Relaxed crystal structures

Cu2HfSe3 (Cc), relaxed in r2SCAN:
{"group": "Cc", "cell": {"a": 6.893, "b": 11.969, "c": 7.063, "beta": 109.41}, "sites": [["Cu", "4a", -0.042, 0.0837, -0.0099], ["Cu", "4a", 0, 0.2495, 0.5], ["Hf", "4a", -0.0003, 0.4164, 0.0127], ["Se", "4a", 0.3516, 0.091, 0.1265], ["Se", "4a", 0.3693, 0.2522, 0.6399], ["Se", "4a", 0.3833, 0.4142, 0.134]]}
